Relaxed structures from a DFT study of Sc(C2H5)Cp2 adsorbed on Al/Sc-terminated Al3Sc(111)

They can include metastable forms and reference structures, such as a clean host or a free molecule. Learned potentials proposed many of the starting structures, and made any amorphous part.

A slab (Al84C12H15Sc29), relaxed in rev-vdW-DF2 with the first 56 atoms held:
140
Lattice="15.3199 0 0 -7.66 13.2674 0 0 0 27.5" pbc="T T F"
Sc 0 0 6
Al 7.66 0 6
Al 2.736 0.948 6
Al 10.396 0.948 6
Sc 5.471 1.895 6
Al 13.131 1.895 6
Al 0.547 2.843 6
Al 8.207 2.843 6
Al 3.283 3.791 6
Sc 10.943 3.791 6
Al -1.641 4.738 6
Al 6.019 4.738 6
Sc 1.094 5.686 6
Al 8.754 5.686 6
Al -3.83 6.634 6
Al 3.83 6.634 6
Al -1.094 7.581 6
Sc 6.566 7.581 6
Al 1.641 8.529 6
Al 9.301 8.529 6
Sc -3.283 9.477 6
Al 4.377 9.477 6
Al -0.547 10.424 6
Al 7.113 10.424 6
Al -5.471 11.372 6
Sc 2.189 11.372 6
Al -2.736 12.32 6
Al 4.924 12.32 6
Al 6.019 0.316 8.364
Al 13.678 0.316 8.364
Al 1.094 1.264 8.364
Sc 8.754 1.264 8.364
Al 3.83 2.211 8.364
Al 11.49 2.211 8.364
Sc -1.094 3.159 8.364
Al 6.566 3.159 8.364
Al 1.641 4.107 8.364
Al 9.301 4.107 8.364
Sc 4.377 5.054 8.364
Al 12.037 5.054 8.364
Al -0.547 6.002 8.364
Al 7.113 6.002 8.364
Al 2.189 6.95 8.364
Sc 9.848 6.95 8.364
Al -2.736 7.897 8.364
Al 4.924 7.897 8.364
Sc 0 8.845 8.364
Al 7.66 8.845 8.364
Al -4.924 9.793 8.364
Al 2.736 9.793 8.364
Al -2.189 10.74 8.364
Sc 5.471 10.74 8.364
Al 0.547 11.688 8.364
Al 8.207 11.688 8.364
Sc -4.377 12.636 8.364
Al 3.283 12.636 8.364
Sc 12.038 0.634 10.721
Sc 2.197 2.54 10.744
Al 4.928 3.495 10.742
Sc 7.672 4.42 10.701
Sc -2.193 6.321 10.714
Sc 8.758 10.117 10.721
Sc -1.091 12.004 10.728
Al 4.361 0.616 10.762
Al -0.557 1.611 10.774
Al 7.154 1.568 10.766
Al 9.833 2.502 10.777
Al 12.615 3.469 10.777
Al -0.021 4.408 10.78
Al 2.76 5.353 10.805
Al 10.386 5.403 10.774
Al 5.489 6.303 10.757
Al 0.555 7.268 10.78
Al 8.244 7.268 10.782
Al -4.405 8.194 10.78
Sc 3.31 8.177 10.821
Al -1.605 9.161 10.773
Al 6.026 9.176 10.763
Al 1.077 10.071 10.785
Al -3.837 11.09 10.772
Al 3.859 11.051 10.764
Al 6.542 11.98 10.784
Al -5.983 12.954 10.777
Al 1.636 12.974 10.771
Sc 5.463 1.903 13.027
Sc 0.001 0.011 13.063
Sc 10.932 3.795 13.064
Al 5.987 4.749 13.078
Sc 6.562 7.597 13.113
Sc -3.296 9.494 13.06
Al 4.418 9.596 13.14
Sc 2.182 11.391 13.068
Al 2.737 0.932 13.227
Al 0.506 2.834 13.243
Al 8.197 2.837 13.245
Al -1.674 4.699 13.188
Sc 1.07 5.686 13.158
Al 8.771 5.708 13.227
Al -1.127 7.647 13.163
Al 1.578 8.554 13.213
Al 7.119 10.455 13.241
Al 7.666 0.037 13.26
Al 10.37 0.963 13.258
Al 13.133 1.914 13.269
Al 3.255 3.843 13.257
Al 11.468 6.648 13.258
Al 9.304 8.521 13.259
Al -0.551 10.419 13.275
Al -5.46 11.406 13.261
Al -2.753 12.34 13.261
Al 4.932 12.332 13.272
Al 3.795 6.63 13.62
H 0.044 6.2 15.008
H 6.189 8.37 15.303
H 4.472 2.224 15.517
H 6.471 6.586 15.462
C 4.351 7.223 15.601
H 3.84 8.205 15.605
H 6.095 4.382 15.844
C 5.853 7.436 15.813
C 0.668 5.888 15.869
H -0.026 3.784 16.214
Sc 2.956 4.975 16.217
C 4.445 2.955 16.325
C 5.291 4.075 16.51
H 1.575 7.837 16.475
C 0.487 4.668 16.588
H 3.963 6.779 16.557
C 1.33 6.807 16.727
H 6.137 7.602 16.866
C 3.554 2.883 17.426
H 2.785 2.127 17.574
C 4.937 4.687 17.74
C 1.067 4.829 17.859
C 1.608 6.145 17.943
H 5.416 5.558 18.182
C 3.877 3.945 18.31
H 1.099 4.074 18.638
H 2.119 6.573 18.803
H 3.398 4.156 19.261

A slab (Al84C12H15Sc29), relaxed in rev-vdW-DF2 with the first 56 atoms held:
140
Lattice="15.3199 0 0 -7.66 13.2674 0 0 0 27.5" pbc="T T F"
Sc 0 0 6
Al 7.66 0 6
Al 2.736 0.948 6
Al 10.396 0.948 6
Sc 5.471 1.895 6
Al 13.131 1.895 6
Al 0.547 2.843 6
Al 8.207 2.843 6
Al 3.283 3.791 6
Sc 10.943 3.791 6
Al -1.641 4.738 6
Al 6.019 4.738 6
Sc 1.094 5.686 6
Al 8.754 5.686 6
Al -3.83 6.634 6
Al 3.83 6.634 6
Al -1.094 7.581 6
Sc 6.566 7.581 6
Al 1.641 8.529 6
Al 9.301 8.529 6
Sc -3.283 9.477 6
Al 4.377 9.477 6
Al -0.547 10.424 6
Al 7.113 10.424 6
Al -5.471 11.372 6
Sc 2.189 11.372 6
Al -2.736 12.32 6
Al 4.924 12.32 6
Al 6.019 0.316 8.364
Al 13.678 0.316 8.364
Al 1.094 1.264 8.364
Sc 8.754 1.264 8.364
Al 3.83 2.211 8.364
Al 11.49 2.211 8.364
Sc -1.094 3.159 8.364
Al 6.566 3.159 8.364
Al 1.641 4.107 8.364
Al 9.301 4.107 8.364
Sc 4.377 5.054 8.364
Al 12.037 5.054 8.364
Al -0.547 6.002 8.364
Al 7.113 6.002 8.364
Al 2.189 6.95 8.364
Sc 9.848 6.95 8.364
Al -2.736 7.897 8.364
Al 4.924 7.897 8.364
Sc 0 8.845 8.364
Al 7.66 8.845 8.364
Al -4.924 9.793 8.364
Al 2.736 9.793 8.364
Al -2.189 10.74 8.364
Sc 5.471 10.74 8.364
Al 0.547 11.688 8.364
Al 8.207 11.688 8.364
Sc -4.377 12.636 8.364
Al 3.283 12.636 8.364
Sc 12.041 0.63 10.721
Sc 2.194 2.53 10.724
Sc -2.177 6.32 10.702
Al -4.381 8.197 10.744
Sc 3.279 8.216 10.716
Sc 8.76 10.099 10.746
Sc -1.097 12.009 10.724
Al 4.356 0.613 10.777
Al -0.554 1.606 10.777
Al 7.144 1.581 10.766
Al 9.85 2.516 10.766
Al 4.924 3.518 10.781
Al 12.62 3.463 10.783
Al -0.015 4.396 10.776
Sc 7.697 4.451 10.816
Al 2.773 5.364 10.774
Al 10.416 5.381 10.755
Al 5.478 6.316 10.783
Al 0.536 7.3 10.775
Al 8.238 7.276 10.809
Al -1.601 9.161 10.766
Al 6.009 9.183 10.777
Al 1.07 10.092 10.775
Al -3.84 11.083 10.761
Al 3.863 11.053 10.774
Al 6.546 11.978 10.779
Al -5.988 12.948 10.777
Al 1.629 12.989 10.781
Sc -3.294 9.482 13.028
Sc -0.005 0.006 13.067
Sc 5.461 1.886 13.065
Al 8.202 2.732 13.141
Sc 10.935 3.786 13.112
Sc 1.079 5.685 13.06
Al 11.457 6.644 13.08
Sc 2.179 11.37 13.063
Al 10.387 0.928 13.238
Al -1.634 4.719 13.223
Al 5.951 4.747 13.213
Al 3.78 6.594 13.161
Al -1.101 7.599 13.248
Sc 6.544 7.597 13.159
Al 4.367 9.536 13.185
Al 7.085 10.459 13.248
Al -5.466 11.4 13.23
Al 2.736 0.927 13.258
Al 13.141 1.914 13.261
Al 0.526 2.848 13.256
Al 3.283 3.806 13.273
Al 1.614 8.532 13.259
Al 9.255 8.496 13.26
Al -0.557 10.398 13.257
Al -2.763 12.317 13.261
Al 4.922 12.307 13.269
Al 0.001 13.265 13.271
Al 8.723 5.707 13.629
H 5.391 7.52 15.001
H 10.296 3.212 15.305
H 11.219 4.765 15.467
H -4.375 9.56 15.532
H 8.178 4.228 15.61
C 9.013 4.955 15.617
C 10.331 4.201 15.82
H -3.637 6.961 15.842
C 6.083 7.558 15.867
Sc 8.543 7.539 16.224
H 6.231 9.762 16.249
C -4.661 8.885 16.337
H 6.186 5.401 16.438
C -4.274 7.533 16.513
H 8.812 5.495 16.581
C 6.37 8.744 16.607
C 6.344 6.443 16.708
H 10.539 3.937 16.87
C 9.856 9.264 17.443
H -5.909 10.245 17.599
C 10.498 7.082 17.741
C 6.845 6.931 17.935
C 6.839 8.355 17.875
H 10.633 6.093 18.176
C 9.777 8.151 18.319
H 7.147 9.03 18.668
H 7.153 6.329 18.787
H 9.256 8.119 19.272

A slab (Al84C12H15Sc29), relaxed in rev-vdW-DF2 with the first 56 atoms held:
140
Lattice="15.3199 0 0 -7.66 13.2674 0 0 0 27.5" pbc="T T F"
Sc 0 0 6
Al 7.66 0 6
Al 2.736 0.948 6
Al 10.396 0.948 6
Sc 5.471 1.895 6
Al 13.131 1.895 6
Al 0.547 2.843 6
Al 8.207 2.843 6
Al 3.283 3.791 6
Sc 10.943 3.791 6
Al -1.641 4.738 6
Al 6.019 4.738 6
Sc 1.094 5.686 6
Al 8.754 5.686 6
Al -3.83 6.634 6
Al 3.83 6.634 6
Al -1.094 7.581 6
Sc 6.566 7.581 6
Al 1.641 8.529 6
Al 9.301 8.529 6
Sc -3.283 9.477 6
Al 4.377 9.477 6
Al -0.547 10.424 6
Al 7.113 10.424 6
Al -5.471 11.372 6
Sc 2.189 11.372 6
Al -2.736 12.32 6
Al 4.924 12.32 6
Al 6.019 0.316 8.364
Al 13.678 0.316 8.364
Al 1.094 1.264 8.364
Sc 8.754 1.264 8.364
Al 3.83 2.211 8.364
Al 11.49 2.211 8.364
Sc -1.094 3.159 8.364
Al 6.566 3.159 8.364
Al 1.641 4.107 8.364
Al 9.301 4.107 8.364
Sc 4.377 5.054 8.364
Al 12.037 5.054 8.364
Al -0.547 6.002 8.364
Al 7.113 6.002 8.364
Al 2.189 6.95 8.364
Sc 9.848 6.95 8.364
Al -2.736 7.897 8.364
Al 4.924 7.897 8.364
Sc 0 8.845 8.364
Al 7.66 8.845 8.364
Al -4.924 9.793 8.364
Al 2.736 9.793 8.364
Al -2.189 10.74 8.364
Sc 5.471 10.74 8.364
Al 0.547 11.688 8.364
Al 8.207 11.688 8.364
Sc -4.377 12.636 8.364
Al 3.283 12.636 8.364
Sc 12.043 0.638 10.728
Sc 2.194 2.523 10.726
Sc 7.663 4.422 10.727
Sc -2.195 6.309 10.698
Al 8.228 7.252 10.744
Sc 3.308 8.219 10.675
Sc 8.764 10.113 10.736
Sc -1.083 12.008 10.727
Al -5.998 12.964 10.744
Al 4.359 0.612 10.77
Al -0.558 1.628 10.775
Al 7.151 1.578 10.783
Al 9.829 2.501 10.776
Al 4.912 3.51 10.778
Al 12.62 3.466 10.779
Al 0.005 4.421 10.823
Al 2.75 5.367 10.823
Al 10.377 5.397 10.767
Al 5.451 6.286 10.771
Al 0.535 7.278 10.777
Al -4.366 8.226 10.828
Al -1.652 9.165 10.849
Al 6.021 9.198 10.766
Al 1.071 10.093 10.755
Al -3.817 11.046 10.835
Al 3.862 11.069 10.775
Al 6.54 11.983 10.781
Al 1.642 12.979 10.793
Sc 6.56 7.576 13.044
Al 1.726 8.538 12.979
Sc -0.018 0.03 13.052
Sc 5.47 1.914 13.065
Sc 10.927 3.771 13.063
Al 11.435 6.572 13.14
Al -1.14 7.585 13.121
Al 9.233 8.421 13.096
Sc 2.176 11.339 13.114
Al -5.507 11.517 13.102
Al -1.679 4.71 13.204
Al 3.872 6.634 13.225
Al 4.434 9.498 13.182
Al -0.527 10.39 13.202
Al -2.753 12.402 13.152
Al 7.666 0.01 13.272
Al 10.376 0.931 13.283
Al 2.734 0.96 13.264
Al 13.139 1.916 13.265
Al 8.21 2.816 13.265
Al 0.524 2.863 13.261
Al 3.296 3.826 13.264
Al 6 4.742 13.265
Al 8.754 5.686 13.267
Sc 1.073 5.782 13.329
Al 7.108 10.443 13.276
Al 4.92 12.3 13.279
Sc -3.386 9.51 13.609
H 0.856 5.055 15.342
Sc 0.547 8.38 15.454
C -4.661 10.432 15.635
H 2.447 11.117 15.578
H -5.46 11.173 15.646
H 9.516 8.502 15.674
C -4.845 9.018 15.655
C 0.861 6.089 15.779
C -3.58 8.412 15.889
C -3.282 10.7 15.858
H -3.399 7.349 16.028
C -2.627 9.454 16.027
H -2.832 11.683 15.983
H -1.204 5.552 16.229
C 1.972 10.345 16.195
H 3.583 8.795 16.326
H -1.593 9.351 16.348
H 1.762 6.089 16.41
C -0.415 6.219 16.61
H -0.913 7.235 16.575
C 2.61 9.16 16.652
H 0.016 11.278 16.732
C 0.725 10.463 16.858
C 1.761 8.55 17.605
H -0.279 6.04 17.688
C 0.59 9.348 17.728
H 1.97 7.635 18.153
H -0.244 9.159 18.402

A slab (Al84C12H15Sc29), relaxed in rev-vdW-DF2 with the first 56 atoms held:
140
Lattice="15.3199 0 0 -7.66 13.2674 0 0 0 27.5" pbc="T T F"
Sc 0 0 6
Al 7.66 0 6
Al 2.736 0.948 6
Al 10.396 0.948 6
Sc 5.471 1.895 6
Al 13.131 1.895 6
Al 0.547 2.843 6
Al 8.207 2.843 6
Al 3.283 3.791 6
Sc 10.943 3.791 6
Al -1.641 4.738 6
Al 6.019 4.738 6
Sc 1.094 5.686 6
Al 8.754 5.686 6
Al -3.83 6.634 6
Al 3.83 6.634 6
Al -1.094 7.581 6
Sc 6.566 7.581 6
Al 1.641 8.529 6
Al 9.301 8.529 6
Sc -3.283 9.477 6
Al 4.377 9.477 6
Al -0.547 10.424 6
Al 7.113 10.424 6
Al -5.471 11.372 6
Sc 2.189 11.372 6
Al -2.736 12.32 6
Al 4.924 12.32 6
Al 6.019 0.316 8.364
Al 13.678 0.316 8.364
Al 1.094 1.264 8.364
Sc 8.754 1.264 8.364
Al 3.83 2.211 8.364
Al 11.49 2.211 8.364
Sc -1.094 3.159 8.364
Al 6.566 3.159 8.364
Al 1.641 4.107 8.364
Al 9.301 4.107 8.364
Sc 4.377 5.054 8.364
Al 12.037 5.054 8.364
Al -0.547 6.002 8.364
Al 7.113 6.002 8.364
Al 2.189 6.95 8.364
Sc 9.848 6.95 8.364
Al -2.736 7.897 8.364
Al 4.924 7.897 8.364
Sc 0 8.845 8.364
Al 7.66 8.845 8.364
Al -4.924 9.793 8.364
Al 2.736 9.793 8.364
Al -2.189 10.74 8.364
Sc 5.471 10.74 8.364
Al 0.547 11.688 8.364
Al 8.207 11.688 8.364
Sc -4.377 12.636 8.364
Al 3.283 12.636 8.364
Sc 12.037 0.632 10.719
Sc 7.668 4.428 10.708
Sc -2.193 6.318 10.718
Sc 3.289 8.216 10.72
Sc 8.755 10.119 10.723
Sc -1.092 12.003 10.723
Al -5.991 12.957 10.749
Al 4.378 0.623 10.761
Al -0.553 1.608 10.757
Al 7.146 1.573 10.784
Al 9.829 2.505 10.774
Sc 2.216 2.555 10.803
Al 4.938 3.497 10.77
Al 12.618 3.47 10.781
Al -0.008 4.406 10.821
Al 2.751 5.388 10.782
Al 10.385 5.405 10.777
Al 5.456 6.302 10.77
Al 0.536 7.278 10.78
Al 8.241 7.27 10.777
Al -4.401 8.197 10.776
Al -1.609 9.155 10.78
Al 6.013 9.189 10.771
Al 1.074 10.088 10.773
Al -3.84 11.096 10.78
Al 3.863 11.053 10.777
Al 6.541 11.98 10.77
Al 1.631 12.982 10.778
Sc 15.314 0.003 13.037
Al 2.746 0.861 13.094
Sc 5.462 1.89 13.114
Sc 10.931 3.792 13.062
Al 6.018 4.761 13.141
Sc 6.561 7.59 13.062
Sc -3.292 9.477 13.063
Sc 2.187 11.382 13.065
Al 13.128 1.915 13.225
Al 8.217 2.822 13.225
Al -1.682 4.728 13.245
Sc 1.072 5.696 13.173
Al 3.828 6.596 13.196
Al -1.111 7.626 13.206
Al 1.619 8.58 13.179
Al -2.751 12.306 13.241
Al 7.67 0.018 13.264
Al 10.376 0.955 13.253
Al 0.506 2.895 13.27
Al 8.755 5.706 13.254
Al 11.459 6.639 13.263
Al 9.3 8.511 13.251
Al 4.38 9.492 13.258
Al -0.547 10.408 13.264
Al 7.093 10.44 13.26
Al -5.468 11.386 13.262
Al 4.933 12.306 13.258
Al 3.244 3.82 13.668
H 0.996 6.786 15.061
H 5.88 2.55 15.308
H -0.297 0.946 15.491
H 4.518 1.368 15.515
C 3.952 3.511 15.67
H 4.524 4.457 15.711
C 4.926 2.341 15.848
H 2.382 0.599 15.859
C 1.017 6.078 15.913
Sc 1.331 3.626 16.243
H -1.161 5.65 16.232
C 0.316 1.325 16.309
C 1.705 1.143 16.516
H 3.155 6.224 16.541
H 3.37 3.561 16.629
C -0.142 5.631 16.615
C 2.134 5.935 16.78
H 5.255 2.196 16.891
C -0.206 2.055 17.406
H -1.247 2.345 17.539
C 2.039 1.742 17.759
C 0.268 5.186 17.884
C 1.679 5.355 17.984
H 3.026 1.751 18.218
C 0.86 2.291 18.312
H -0.384 4.781 18.652
H 2.294 5.106 18.847
H 0.79 2.801 19.268
